Relaxed crystal structures

Er(OH)3 (P63/m), relaxed in r2SCAN:
{"group": "P6_3/m", "cell": {"a": 6.22, "c": 3.47}, "sites": [["Er", "2c", "1/3", "2/3", 0.25], ["O", "6h", 0.3967, 0.0853, 0.25], ["H", "6h", 0.2772, 0.1404, 0.25]]}

CsErO(OH)2 (Cmc21), relaxed in r2SCAN:
{"group": "Cmc2_1", "cell": {"a": 6.648, "b": 9.988, "c": 6.144}, "sites": [["Er", "4a", 0, 0.0013, 0], ["Cs", "4a", 0, 0.3565, 0.2772], ["O", "4a", 0, 0.8446, 0.2478], ["O", "8b", 0.2209, 0.0898, 0.2488], ["H", "8b", 0.3112, 0.1668, 0.2525]]}
